Relaxed point defects in Se3Ca4Sb2Cl2 (R-3m)

Each is one defect in a periodic cell, named by the atoms that it adds and removes. Nearby atoms may have rearranged, and its site needn't be the most stable one. Unless it was free, the lattice is the bulk crystal's, which may come from another functional.

One interstitial Se atom (Ca28Cl14Sb14Se22, charge -2), loosely relaxed in r2SCAN+rVV10:
78
Lattice="-8.2876 -7.1773 0 2.0719 -10.766 0 -4.1438 -2.3924 21.0449" pbc="T T T"
Ca -4.154 -4.782 1.648
Ca -6.286 -15.521 1.702
Ca -4.148 -11.954 1.691
Ca 0.04 -11.925 1.705
Ca -6.238 -8.369 1.688
Ca -2.078 -8.434 1.702
Ca -0.007 -4.791 1.689
Se -1.996 -13.113 3.278
Se -2.088 -6.08 3.27
Se -6.318 -5.919 3.258
Se -6.24 -13.141 3.358
Se -8.286 -9.566 3.358
Se -4.17 -9.584 3.355
Se -0.018 -9.571 3.406
Ca -3.989 -14.203 4.938
Ca -4.405 -7.09 4.921
Ca -2.043 -3.824 4.935
Ca -6.24 -10.761 5.1
Ca -1.952 -10.639 5.479
Ca -0.003 -7.387 5.492
Ca -8.527 -7.107 5.526
Cl -5.714 -15.312 6.443
Cl -2.614 -8.04 6.424
Cl -4.164 -4.784 6.365
Cl -8.265 -12.003 6.484
Cl -4.165 -11.915 6.476
Cl -6.29 -8.384 6.47
Cl -2.115 -1.802 6.462
Se -0.079 -9.57 7.325
Sb -6.197 -13.226 9.727
Sb -2.078 -13.124 9.68
Sb -2 -6.035 9.718
Sb -4.073 -9.573 9.775
Sb -8.245 -9.532 9.769
Sb -6.198 -6.056 9.852
Sb -8.122 -16.763 10.127
Sb -4.093 -14.324 11.33
Sb -6.18 -10.793 11.31
Sb -2.092 -3.567 11.253
Sb -2.105 -10.821 11.441
Sb -4.044 -7.16 11.373
Sb -8.25 -14.161 11.505
Sb -8.071 -7.32 11.621
Cl -6.203 -15.542 14.498
Cl -4.154 -11.961 14.532
Cl -8.299 -11.916 14.537
Cl -10.358 -8.38 14.508
Cl -2.06 -8.373 14.503
Cl -4.144 -4.779 14.495
Cl -6.155 -8.394 14.569
Ca -8.279 -16.746 15.832
Ca -10.361 -13.153 15.84
Ca -6.228 -13.151 15.843
Ca -2.073 -13.161 15.842
Ca -6.207 -5.979 15.844
Ca -4.113 -9.58 15.874
Ca -8.278 -9.549 15.861
Se -8.291 -14.356 17.553
Se -4.149 -14.353 17.555
Se -10.362 -10.761 17.56
Se -6.213 -10.765 17.569
Se -2.057 -10.77 17.564
Se -8.287 -7.165 17.563
Se -4.138 -7.171 17.565
Ca -10.362 -15.548 19.293
Ca -6.219 -15.546 19.297
Ca -8.289 -11.963 19.291
Ca -4.146 -11.963 19.291
Ca -10.36 -8.37 19.3
Ca -6.219 -8.37 19.297
Ca -4.147 -4.778 19.292
Se -8.305 -16.737 20.963
Se -10.365 -13.155 20.965
Se -6.214 -13.164 20.964
Se -2.077 -13.146 20.963
Se -8.293 -9.58 20.963
Se -4.159 -9.571 20.961
Se -6.212 -5.97 20.964

One interstitial Se atom (Ca28Cl14Sb14Se22, charge +1, atomic moments summing to 0.5 μB), loosely relaxed in r2SCAN+rVV10:
78
Lattice="-8.2876 -7.1773 0 2.0719 -10.766 0 -4.1438 -2.3924 21.0449" pbc="T T T"
Se -4.146 -14.352 0
Se -6.219 -10.764 0
Se -2.074 -10.764 0.003
Se 2.069 -10.765 0.002
Se -4.147 -7.176 0.003
Se -0.003 -7.176 0.001
Se -2.075 -3.583 0.001
Ca -6.232 -15.543 1.706
Ca -4.154 -11.957 1.707
Ca -0.009 -11.959 1.714
Ca -6.229 -8.37 1.711
Ca -2.082 -8.369 1.711
Ca -4.156 -4.778 1.708
Ca -0.01 -4.775 1.706
Se -2.092 -13.154 3.438
Se -6.237 -13.14 3.436
Se -4.168 -9.564 3.432
Se -0.017 -9.57 3.441
Se -6.252 -5.96 3.429
Se -2.082 -5.968 3.428
Se -8.302 -9.56 3.45
Ca -4.193 -14.325 5.148
Ca -2.113 -10.768 5.129
Ca -0.008 -7.174 5.122
Ca -4.189 -7.142 5.094
Ca -2.092 -3.585 5.133
Ca -6.235 -10.75 5.157
Ca -8.306 -7.16 5.156
Cl -2.136 -8.332 6.444
Cl -8.315 -11.982 6.544
Cl -0.039 -11.956 6.532
Cl -6.21 -8.342 6.529
Cl -4.196 -4.756 6.482
Cl -6.251 -15.539 6.562
Cl -4.18 -11.937 6.562
Sb -0.574 -9.379 9.328
Sb -8.229 -9.571 9.359
Sb -2.332 -5.699 9.426
Sb -2.146 -13.066 9.725
Sb -4.028 -9.429 9.844
Sb -5.897 -6.005 9.949
Sb -6.094 -13.36 10.054
Se -6.537 -16.21 10.501
Sb -8.904 -14.294 11.144
Sb -1.999 -3.394 11.117
Sb -6.285 -10.606 11.209
Sb -2.001 -10.729 11.376
Sb -7.659 -7.799 11.502
Sb -3.877 -14.341 11.624
Sb -3.671 -7.124 11.574
Cl -6.194 -15.569 14.476
Cl -8.275 -11.976 14.479
Cl -4.134 -11.933 14.497
Cl -10.335 -8.381 14.498
Cl -6.133 -8.366 14.594
Cl -2.044 -8.401 14.585
Cl -4.093 -4.798 14.552
Ca -8.248 -16.766 15.906
Ca -10.322 -13.167 15.923
Ca -6.204 -13.169 15.875
Ca -2.056 -13.149 15.893
Ca -8.27 -9.584 15.89
Ca -6.2 -5.966 15.922
Ca -4.108 -9.586 15.957
Se -8.264 -14.362 17.609
Se -4.134 -14.345 17.602
Se -10.347 -10.764 17.604
Se -6.211 -10.779 17.608
Se -2.047 -10.778 17.621
Se -8.269 -7.187 17.612
Se -4.129 -7.173 17.623
Ca -10.351 -15.552 19.335
Ca -6.208 -15.55 19.334
Ca -8.284 -11.965 19.334
Ca -4.14 -11.964 19.336
Ca -10.35 -8.377 19.338
Ca -6.209 -8.376 19.338
Ca -4.139 -4.781 19.333

One interstitial Se atom (Ca28Cl14Sb14Se22, charge -1, atomic moments summing to 0.5 μB), loosely relaxed in r2SCAN+rVV10:
78
Lattice="-8.2876 -7.1773 0 2.0719 -10.766 0 -4.1438 -2.3924 21.0449" pbc="T T T"
Ca -6.284 -15.525 1.733
Ca -4.157 -11.958 1.715
Ca 0.035 -11.926 1.735
Ca -6.233 -8.374 1.713
Ca -2.076 -8.43 1.733
Ca -4.156 -4.782 1.674
Ca -0.007 -4.784 1.713
Se -2.005 -13.101 3.325
Se -2.075 -6.075 3.315
Se -6.324 -5.935 3.315
Se -6.256 -13.149 3.412
Se -4.155 -9.595 3.403
Se -8.281 -9.549 3.41
Se -0.012 -9.571 3.522
Ca -4.371 -7.092 4.944
Ca -3.991 -14.219 4.96
Ca -2.05 -3.806 4.954
Ca -6.231 -10.761 5.122
Ca -1.969 -10.663 5.49
Ca 0.025 -7.339 5.499
Ca -8.468 -7.127 5.52
Cl -5.75 -15.338 6.442
Cl -2.521 -8.072 6.39
Cl -4.155 -4.786 6.405
Cl -2.125 -1.729 6.435
Cl -8.275 -11.979 6.513
Cl -4.161 -11.932 6.502
Cl -6.249 -8.384 6.506
Se -0.061 -9.561 7.602
Sb -6.16 -13.208 9.617
Sb -2.075 -13.151 9.595
Sb -8.253 -9.57 9.598
Sb -2.001 -6.013 9.603
Sb -4.063 -9.564 9.651
Sb -6.15 -6.041 9.687
Sb -8.179 -16.771 10.157
Sb -4.096 -14.351 11.243
Sb -6.181 -10.764 11.183
Sb -2.062 -3.563 11.171
Sb -4.032 -7.16 11.264
Sb -8.227 -14.103 11.377
Sb -2.189 -10.873 11.368
Sb -8.01 -7.356 11.431
Cl -6.219 -15.551 14.488
Cl -4.165 -11.963 14.519
Cl -8.299 -11.933 14.521
Cl -10.359 -8.369 14.495
Cl -6.195 -8.377 14.535
Cl -2.067 -8.371 14.491
Cl -4.149 -4.781 14.487
Ca -2.077 -13.158 15.85
Ca -8.289 -16.745 15.856
Ca -10.368 -13.153 15.854
Ca -6.233 -13.157 15.859
Ca -8.291 -9.556 15.87
Ca -4.136 -9.571 15.868
Ca -6.218 -5.975 15.859
Se -8.297 -14.355 17.575
Se -4.154 -14.351 17.571
Se -10.369 -10.76 17.576
Se -6.22 -10.763 17.58
Se -2.073 -10.768 17.575
Se -8.294 -7.169 17.583
Se -4.149 -7.173 17.578
Ca -10.371 -15.551 19.311
Ca -6.224 -15.546 19.319
Ca -8.292 -11.962 19.311
Ca -4.152 -11.961 19.308
Ca -10.369 -8.37 19.319
Ca -6.224 -8.37 19.319
Ca -4.153 -4.777 19.31
Se -8.312 -16.74 21
Se -10.369 -13.156 20.996
Se -6.214 -13.161 21.005
Se -2.085 -13.144 21.004
Se -8.295 -9.581 21
Se -4.163 -9.575 21.003
Se -6.215 -5.967 21.001

One interstitial Cl atom (Ca28Cl15Sb14Se21, charge +1), loosely relaxed in r2SCAN+rVV10:
78
Lattice="-8.2876 -7.1773 0 2.0719 -10.766 0 -4.1438 -2.3924 21.0449" pbc="T T T"
Ca -6.224 -8.419 1.647
Ca -6.228 -15.597 1.652
Ca -4.153 -12.016 1.657
Ca -0.013 -12.006 1.659
Ca -2.078 -8.419 1.652
Ca -4.148 -4.83 1.657
Ca -0.009 -4.836 1.654
Se -6.23 -13.21 3.376
Se -2.08 -13.204 3.387
Se -8.3 -9.614 3.363
Se -4.151 -9.621 3.364
Se -0.01 -9.606 3.375
Se -6.217 -6.022 3.362
Se -2.073 -6.03 3.376
Ca -4.158 -14.399 5.105
Ca -6.253 -10.797 5.069
Ca -2.076 -10.804 5.103
Ca -4.151 -7.259 5.068
Ca -8.261 -7.202 5.063
Ca -0.01 -7.224 5.105
Ca -2.076 -3.639 5.106
Cl -4.216 -11.966 6.416
Cl 0.071 -11.964 6.406
Cl -4.16 -4.912 6.417
Cl -6.231 -15.6 6.507
Cl -8.291 -12.014 6.504
Cl -6.225 -8.424 6.503
Cl -2.083 -8.414 6.508
Cl -2.023 -13.19 8.567
Sb -8.367 -16.865 9.693
Sb -6.207 -13.201 9.683
Sb -8.354 -9.675 9.742
Sb -4.151 -9.667 9.71
Sb -6.266 -6.041 9.66
Sb -2.153 -5.999 9.691
Sb -2.102 -13.239 10.904
Sb -8.328 -14.379 11.253
Sb -6.223 -10.805 11.341
Sb -8.331 -7.218 11.314
Sb -4.21 -7.22 11.299
Sb -4.512 -14.623 11.541
Sb -10.068 -11.025 11.617
Sb -2.09 -10.45 11.587
Cl -4.138 -12.038 14.432
Cl -10.394 -8.432 14.444
Cl -6.232 -8.423 14.439
Cl -4.161 -4.81 14.436
Cl -6.277 -15.622 14.507
Cl -8.254 -12.035 14.514
Cl -2.09 -8.369 14.491
Ca -8.295 -9.615 15.843
Ca -4.163 -9.621 15.831
Ca -6.233 -6.038 15.837
Ca -8.326 -16.803 15.869
Ca -10.372 -13.185 15.869
Ca -6.209 -13.226 15.876
Ca -2.086 -13.21 15.877
Se -6.222 -10.815 17.542
Se -2.097 -10.818 17.548
Se -8.304 -7.232 17.543
Se -4.161 -7.226 17.538
Se -8.303 -14.405 17.56
Se -4.148 -14.416 17.554
Se -10.368 -10.806 17.553
Ca -10.375 -15.599 19.279
Ca -6.229 -15.605 19.281
Ca -8.295 -12.01 19.281
Ca -4.158 -12.012 19.283
Ca -10.371 -8.42 19.284
Ca -6.227 -8.423 19.276
Ca -4.152 -4.839 19.284
Se -8.299 -16.797 20.981
Se -10.368 -13.208 20.979
Se -6.226 -13.209 20.981
Se -8.296 -9.616 20.978
Se -4.154 -9.617 20.975
Se -6.227 -6.03 20.981
Se -4.157 -2.441 20.978

One interstitial Cl atom (Ca28Cl15Sb14Se21, charge -1), loosely relaxed in r2SCAN+rVV10:
78
Lattice="-8.2876 -7.1773 0 2.0719 -10.766 0 -4.1438 -2.3924 21.0449" pbc="T T T"
Ca -6.255 -15.523 1.691
Ca -4.14 -11.954 1.71
Ca 0.041 -11.942 1.691
Ca -6.226 -8.371 1.71
Ca -2.078 -8.417 1.691
Ca -4.145 -4.783 1.679
Ca 0.003 -4.791 1.71
Se -1.991 -13.107 3.332
Se -2.071 -6.073 3.33
Se -6.302 -5.933 3.329
Se -6.229 -13.151 3.401
Se -8.276 -9.56 3.4
Se -4.145 -9.583 3.399
Se -0.003 -9.568 3.369
Ca -3.987 -14.217 5.005
Ca -4.345 -7.105 5.003
Ca -2.034 -3.79 5.004
Ca -6.217 -10.764 5.143
Ca -1.953 -10.665 5.369
Ca 0.022 -7.33 5.366
Ca -8.436 -7.118 5.372
Cl -4.142 -4.782 6.438
Cl -5.732 -15.308 6.531
Cl -8.253 -12.021 6.517
Cl -4.114 -11.899 6.519
Cl -6.287 -8.377 6.515
Cl -2.538 -8.083 6.529
Cl -2.082 -1.734 6.532
Cl -0.009 -9.563 6.891
Sb -6.246 -13.201 9.777
Sb -2.075 -13.138 9.763
Sb -4.095 -9.594 9.831
Sb -8.276 -9.537 9.821
Sb -6.227 -6.039 9.825
Sb -2.034 -6.019 9.803
Sb -8.241 -16.79 10.156
Sb -4.141 -14.335 11.358
Sb -6.213 -10.777 11.378
Sb -4.109 -7.16 11.416
Sb -2.083 -3.572 11.364
Sb -8.268 -14.251 11.522
Sb -2.132 -10.833 11.545
Sb -8.17 -7.231 11.584
Cl -6.214 -15.544 14.51
Cl -4.165 -11.969 14.531
Cl -8.295 -11.931 14.523
Cl -10.356 -8.371 14.511
Cl -6.184 -8.386 14.538
Cl -2.066 -8.374 14.504
Cl -4.15 -4.778 14.5
Ca -8.285 -16.745 15.863
Ca -10.364 -13.152 15.855
Ca -6.23 -13.155 15.869
Ca -2.075 -13.159 15.86
Ca -8.282 -9.558 15.874
Ca -4.131 -9.577 15.877
Ca -6.212 -5.98 15.862
Se -8.295 -14.354 17.571
Se -4.146 -14.354 17.571
Se -10.361 -10.763 17.571
Se -6.216 -10.765 17.581
Se -2.066 -10.767 17.575
Se -8.287 -7.171 17.574
Se -4.141 -7.174 17.573
Ca -10.362 -15.548 19.306
Ca -6.215 -15.55 19.306
Ca -8.291 -11.963 19.305
Ca -4.144 -11.962 19.304
Ca -10.358 -8.369 19.306
Ca -6.219 -8.371 19.306
Ca -4.143 -4.783 19.304
Se -8.292 -16.737 20.991
Se -10.361 -13.157 20.998
Se -6.215 -13.167 20.982
Se -2.064 -13.15 20.982
Se -8.294 -9.575 20.992
Se -4.155 -9.564 20.982
Se -6.209 -5.98 20.992

Ca in place of one Sb atom (Ca29Cl14Sb13Se21, charge +1), loosely relaxed in r2SCAN+rVV10:
77
Lattice="-8.2876 -7.1773 0 2.0719 -10.766 0 -4.1438 -2.3924 21.0449" pbc="T T T"
Ca -6.215 -15.55 1.7
Ca -4.148 -11.955 1.696
Ca -0.002 -11.958 1.7
Ca -6.214 -8.374 1.697
Ca -2.071 -8.372 1.701
Ca -4.144 -4.784 1.703
Ca -0.001 -4.783 1.695
Se -6.224 -13.152 3.409
Se -2.075 -13.146 3.397
Se -8.284 -9.565 3.404
Se -4.146 -9.568 3.411
Se 0.004 -9.564 3.413
Se -6.22 -5.982 3.405
Se -2.067 -5.981 3.407
Ca -4.152 -14.341 5.129
Ca -4.141 -7.177 5.149
Ca -2.067 -3.572 5.136
Ca -6.225 -10.764 5.163
Ca -2.067 -10.755 5.156
Ca -8.286 -7.18 5.161
Ca 0.001 -7.176 5.166
Cl -6.199 -15.559 6.532
Cl -8.311 -11.96 6.53
Cl -4.139 -11.953 6.513
Cl -0.004 -11.96 6.519
Cl -6.211 -8.374 6.523
Cl -2.068 -8.363 6.536
Cl -4.148 -4.754 6.461
Sb -6.199 -13.199 9.57
Sb -5.75 -6.002 9.673
Sb -2.086 -13.048 9.82
Sb -2.688 -5.839 9.843
Sb -4.134 -9.558 9.857
Sb -8.125 -16.881 9.974
Sb -8.311 -9.49 9.983
Sb -8.352 -14.353 11.049
Sb -4.186 -14.4 11.263
Sb -6.223 -10.904 11.343
Sb -2.078 -10.702 11.495
Sb -2.2 -3.505 11.485
Sb -4.245 -7.33 11.69
Ca -8.093 -7.154 12.308
Cl -6.195 -15.757 14.325
Cl -10.115 -8.239 14.329
Cl -6.408 -8.305 14.399
Cl -8.294 -11.956 14.471
Cl -4.142 -11.971 14.463
Cl -2.013 -8.376 14.493
Cl -4.196 -4.799 14.495
Ca -10.364 -13.157 15.823
Ca -6.215 -13.16 15.797
Ca -2.062 -13.155 15.788
Ca -4.125 -9.577 15.805
Ca -8.284 -16.736 15.916
Ca -8.301 -9.615 15.929
Ca -6.199 -5.973 15.952
Se -8.266 -14.338 17.539
Se -4.152 -14.336 17.531
Se -10.384 -10.762 17.541
Se -6.195 -10.772 17.528
Se -2.069 -10.783 17.522
Se -4.136 -7.206 17.543
Se -8.288 -7.183 17.591
Ca -10.351 -15.555 19.299
Ca -6.214 -15.539 19.312
Ca -8.283 -11.961 19.304
Ca -4.141 -11.964 19.301
Ca -10.37 -8.376 19.315
Ca -6.206 -8.385 19.312
Ca -4.152 -4.786 19.301
Se -8.287 -16.744 20.997
Se -10.362 -13.157 20.984
Se -6.215 -13.151 20.997
Se -2.077 -13.162 20.997
Se -8.288 -9.57 20.996
Se -4.136 -9.573 20.995
Se -6.216 -5.981 20.995

Ca in place of one Sb atom (Ca29Cl14Sb13Se21, charge -1), loosely relaxed in r2SCAN+rVV10:
77
Lattice="-8.2876 -7.1773 0 2.0719 -10.766 0 -4.1438 -2.3924 21.0449" pbc="T T T"
Ca -6.227 -15.544 1.713
Ca -4.147 -11.96 1.713
Ca 0.002 -11.963 1.719
Ca -6.217 -8.376 1.704
Ca -2.074 -8.375 1.721
Ca -4.142 -4.779 1.71
Ca 0.004 -4.782 1.707
Se -6.221 -13.153 3.416
Se -2.071 -13.141 3.4
Se -8.274 -9.562 3.411
Se -4.158 -9.572 3.4
Se 0 -9.569 3.419
Se -6.234 -5.974 3.398
Se -2.065 -5.972 3.381
Ca -4.177 -7.15 5.141
Ca -2.046 -3.583 5.149
Ca -4.135 -14.34 5.166
Ca -6.211 -10.763 5.186
Ca -2.072 -10.752 5.183
Ca -8.292 -7.169 5.19
Ca -0.019 -7.173 5.183
Cl -2.149 -8.332 6.428
Cl -4.106 -4.75 6.42
Cl -6.206 -15.532 6.482
Cl -8.283 -11.963 6.49
Cl -4.133 -11.959 6.496
Cl 0.004 -11.976 6.483
Cl -6.226 -8.374 6.49
Sb -8.453 -16.683 9.514
Sb -6.044 -5.948 9.607
Sb -6.158 -13.178 9.779
Sb -2.031 -13.173 9.809
Sb -4.213 -9.658 9.861
Sb -2.108 -5.995 9.859
Sb -8.302 -9.526 10.063
Sb -8.225 -14.436 11.273
Sb -4.085 -14.415 11.303
Sb -1.99 -10.696 11.3
Sb -4.197 -7.196 11.359
Sb -6.229 -10.851 11.474
Sb -2.137 -3.605 11.477
Ca -8.341 -6.738 11.55
Cl -6.208 -15.715 14.454
Cl -4.108 -11.982 14.522
Cl -10.266 -8.307 14.498
Cl -6.305 -8.326 14.504
Cl -8.303 -11.993 14.554
Cl -2.055 -8.38 14.556
Cl -4.174 -4.821 14.577
Ca -6.199 -13.205 15.783
Ca -2.033 -13.157 15.804
Ca -4.168 -9.573 15.795
Ca -8.304 -16.75 15.914
Ca -10.369 -13.174 15.865
Ca -8.287 -9.599 15.878
Ca -6.21 -6 15.925
Se -8.264 -14.36 17.597
Se -4.149 -14.353 17.582
Se -10.365 -10.766 17.598
Se -6.206 -10.787 17.566
Se -2.081 -10.781 17.587
Se -8.295 -7.193 17.633
Se -4.144 -7.21 17.608
Ca -10.355 -15.564 19.311
Ca -6.209 -15.552 19.321
Ca -8.275 -11.966 19.305
Ca -4.147 -11.968 19.3
Ca -10.371 -8.379 19.323
Ca -6.218 -8.395 19.316
Ca -4.15 -4.79 19.308
Se -8.29 -16.748 21.025
Se -10.357 -13.161 21.009
Se -6.212 -13.159 21.025
Se -2.081 -13.162 21.022
Se -8.29 -9.576 21.022
Se -4.146 -9.576 21.019
Se -6.212 -5.984 21.02

Ca in place of one Sb atom (Ca29Cl14Sb13Se21, charge +2, atomic moments summing to 0.5 μB), loosely relaxed in r2SCAN+rVV10:
77
Lattice="-8.2876 -7.1773 0 2.0719 -10.766 0 -4.1438 -2.3924 21.0449" pbc="T T T"
Ca -6.214 -15.548 1.715
Ca 0 -11.95 1.712
Ca -4.147 -11.95 1.709
Ca -6.207 -8.369 1.711
Ca -2.067 -8.368 1.719
Ca -4.14 -4.779 1.718
Ca -0.001 -4.778 1.706
Se -6.227 -13.149 3.428
Se -2.073 -13.136 3.412
Se -8.281 -9.56 3.421
Se -4.141 -9.567 3.432
Se 0.006 -9.562 3.44
Se -6.219 -5.98 3.423
Se -2.062 -5.979 3.424
Ca -4.151 -14.338 5.122
Ca -4.141 -7.176 5.147
Ca -2.067 -3.568 5.128
Ca -6.223 -10.76 5.16
Ca -2.065 -10.756 5.167
Ca -8.281 -7.176 5.165
Ca -0.001 -7.169 5.172
Cl -4.149 -11.957 6.547
Cl -4.149 -4.744 6.474
Cl -6.194 -15.552 6.57
Cl 0.006 -11.967 6.555
Cl -8.315 -11.943 6.573
Cl -6.212 -8.382 6.557
Cl -2.069 -8.359 6.565
Sb -6.266 -13.281 9.475
Sb -5.704 -6.036 9.57
Sb -2.135 -13.063 9.691
Sb -2.64 -5.928 9.679
Sb -4.055 -9.588 9.784
Sb -8.109 -16.928 9.956
Sb -8.297 -9.405 10.072
Sb -8.397 -14.414 11.028
Sb -4.214 -14.449 11.174
Sb -6.216 -10.933 11.177
Sb -2.247 -3.581 11.313
Sb -2.066 -10.788 11.478
Sb -4.206 -7.349 11.627
Ca -8.199 -7.086 12.473
Cl -6.2 -15.713 14.345
Cl -10.107 -8.23 14.306
Cl -4.168 -11.956 14.434
Cl -8.285 -11.931 14.441
Cl -6.399 -8.279 14.366
Cl -2.009 -8.387 14.476
Cl -4.195 -4.781 14.462
Ca -2.092 -13.155 15.82
Ca -10.36 -13.149 15.825
Ca -6.223 -13.134 15.836
Ca -4.115 -9.572 15.838
Ca -8.291 -16.725 15.962
Ca -8.292 -9.605 15.954
Ca -6.184 -5.959 15.98
Se -8.272 -14.324 17.548
Se -4.154 -14.325 17.543
Se -10.386 -10.755 17.536
Se -6.191 -10.757 17.542
Se -2.07 -10.782 17.534
Se -4.126 -7.195 17.545
Se -8.281 -7.175 17.596
Ca -10.351 -15.547 19.325
Ca -6.215 -15.531 19.337
Ca -8.285 -11.951 19.326
Ca -4.138 -11.958 19.332
Ca -10.364 -8.375 19.338
Ca -6.199 -8.374 19.337
Ca -4.146 -4.779 19.322
Se -8.285 -16.741 21.013
Se -10.36 -13.15 21.001
Se -6.216 -13.144 21.013
Se -8.281 -9.562 21.012
Se -4.133 -9.568 21.014
Se -6.215 -5.973 21.009
Se -4.142 -2.392 21.015

Ca in place of one Se atom (Ca29Cl14Sb14Se20, charge +2), loosely relaxed in r2SCAN+rVV10:
77
Lattice="-8.2876 -7.1773 0 2.0719 -10.766 0 -4.1438 -2.3924 21.0449" pbc="T T T"
Se -6.207 -17.909 0.116
Se -4.138 -14.309 0.089
Se -2.059 -10.751 0.089
Se -6.213 -10.738 0.097
Se -4.134 -7.135 0.096
Se 0.02 -7.139 0.098
Se -2.078 -3.549 0.101
Ca -6.207 -15.513 1.832
Ca -4.134 -11.929 1.825
Ca 0.002 -11.929 1.831
Ca -6.207 -8.341 1.828
Ca -2.06 -8.346 1.82
Ca 0.01 -4.753 1.83
Ca -4.14 -4.748 1.831
Se -6.204 -13.127 3.546
Se -2.068 -13.129 3.546
Se -8.28 -9.54 3.541
Se -4.138 -9.537 3.535
Se 0.007 -9.542 3.538
Se -2.061 -5.951 3.535
Se -6.209 -5.948 3.543
Ca -6.212 -10.736 5.244
Ca -2.075 -10.737 5.239
Ca -8.281 -7.155 5.241
Ca 0.013 -7.159 5.239
Ca -4.135 -7.142 5.239
Ca -2.062 -3.56 5.242
Ca -4.134 -14.326 5.256
Cl -6.205 -15.548 6.635
Cl -8.286 -11.954 6.633
Cl -4.152 -11.929 6.638
Cl -0.009 -11.931 6.627
Cl -6.199 -8.347 6.634
Cl -2.066 -8.348 6.612
Cl -4.121 -4.756 6.633
Sb -8.324 -9.586 9.39
Sb -8.404 -16.72 9.572
Sb -6.251 -13.31 9.558
Sb -2.196 -13.122 9.563
Sb -4.069 -9.534 9.592
Sb -2.105 -6.115 9.627
Sb -6.106 -5.951 9.568
Sb -6.206 -10.808 10.973
Sb -8.286 -7.107 10.978
Sb -2.149 -3.592 11.01
Sb -8.296 -14.358 11.283
Sb -4.168 -14.349 11.262
Sb -2.083 -10.775 11.276
Sb -4.177 -7.193 11.311
Ca -8.288 -9.545 12.954
Cl -6.211 -15.496 14.564
Cl -4.141 -11.911 14.559
Cl -10.181 -8.39 14.62
Cl -6.38 -8.401 14.616
Cl -2.056 -8.321 14.584
Cl -4.154 -4.745 14.564
Cl -8.29 -11.663 14.682
Ca -8.251 -16.66 15.998
Ca -10.392 -13.104 15.99
Ca -6.187 -13.098 15.988
Ca -2.087 -13.14 15.979
Ca -4.103 -9.549 15.987
Ca -6.245 -5.906 15.999
Ca -8.28 -9.346 16.474
Se -8.283 -14.287 17.663
Se -4.143 -14.319 17.688
Se -10.402 -10.729 17.748
Se -6.156 -10.729 17.75
Se -2.024 -10.742 17.661
Se -4.177 -7.137 17.665
Ca -6.217 -15.551 19.411
Ca -10.356 -15.51 19.426
Ca -8.275 -11.94 19.475
Ca -4.115 -11.936 19.468
Ca -10.366 -8.319 19.483
Ca -6.193 -8.316 19.483
Ca -4.156 -4.753 19.469

Ca in place of one Se atom (Ca29Cl14Sb14Se20, charge +4), loosely relaxed in r2SCAN+rVV10:
77
Lattice="-8.2876 -7.1773 0 2.0719 -10.766 0 -4.1438 -2.3924 21.0449" pbc="T T T"
Se -4.118 -14.303 0.001
Se -6.211 -10.727 0.029
Se -4.137 -7.097 0.001
Se -2.089 -3.528 0.022
Se -2.072 -10.698 0.05
Se 2.046 -10.739 0.073
Se 0.057 -7.139 0.067
Ca -6.198 -15.502 1.846
Ca -4.142 -11.914 1.826
Ca -0.01 -11.915 1.844
Ca -6.206 -8.332 1.826
Ca -2.06 -8.317 1.834
Ca -4.14 -4.729 1.823
Ca 0.02 -4.732 1.833
Se -6.2 -13.109 3.51
Se -2.075 -13.112 3.507
Se -8.281 -9.521 3.502
Se -4.141 -9.517 3.493
Se 0.006 -9.522 3.505
Se -6.203 -5.934 3.502
Se -2.061 -5.923 3.492
Ca -6.213 -10.716 5.235
Ca -2.081 -10.714 5.227
Ca -8.284 -7.136 5.234
Ca -4.132 -7.119 5.227
Ca 0.013 -7.133 5.229
Ca -2.061 -3.537 5.232
Ca -4.13 -14.31 5.251
Cl -6.207 -15.524 6.608
Cl -8.285 -11.926 6.609
Cl -4.154 -11.907 6.615
Cl -0.019 -11.905 6.607
Cl -6.199 -8.322 6.609
Cl -2.067 -8.319 6.581
Cl -4.108 -4.735 6.612
Sb -8.33 -9.528 9.326
Sb -8.417 -16.637 9.497
Sb -6.264 -13.253 9.499
Sb -2.215 -13.06 9.526
Sb -4.067 -9.463 9.509
Sb -6.1 -5.869 9.479
Sb -2.089 -6.062 9.615
Sb -6.193 -10.74 10.896
Sb -8.284 -7.02 10.88
Sb -2.155 -3.522 10.958
Sb -4.198 -14.302 11.205
Sb -2.087 -10.696 11.204
Sb -4.207 -7.137 11.24
Sb -8.266 -14.315 11.252
Ca -8.271 -9.462 12.795
Cl -4.151 -11.869 14.49
Cl -2.124 -8.283 14.477
Cl -4.091 -4.715 14.457
Cl -8.274 -11.642 14.559
Cl -10.158 -8.327 14.579
Cl -6.419 -8.331 14.603
Ca -8.497 -16.684 15.903
Ca -10.354 -13.079 15.903
Ca -2.093 -13.119 15.88
Ca -4.131 -9.52 15.909
Ca -5.999 -5.923 15.921
Ca -6.182 -12.887 15.981
Ca -8.306 -9.497 16.313
Se -8.214 -14.318 17.491
Se -4.201 -14.339 17.527
Cl -8.289 -6.961 17.506
Se -2.053 -10.744 17.614
Se -4.139 -7.139 17.622
Se -10.414 -10.707 17.682
Se -6.169 -10.647 17.724
Ca -10.332 -15.5 19.416
Ca -4.156 -4.745 19.445
Ca -6.211 -15.42 19.46
Ca -8.296 -11.918 19.458
Ca -4.127 -11.924 19.461
Ca -10.453 -8.359 19.521
Ca -6.103 -8.334 19.548
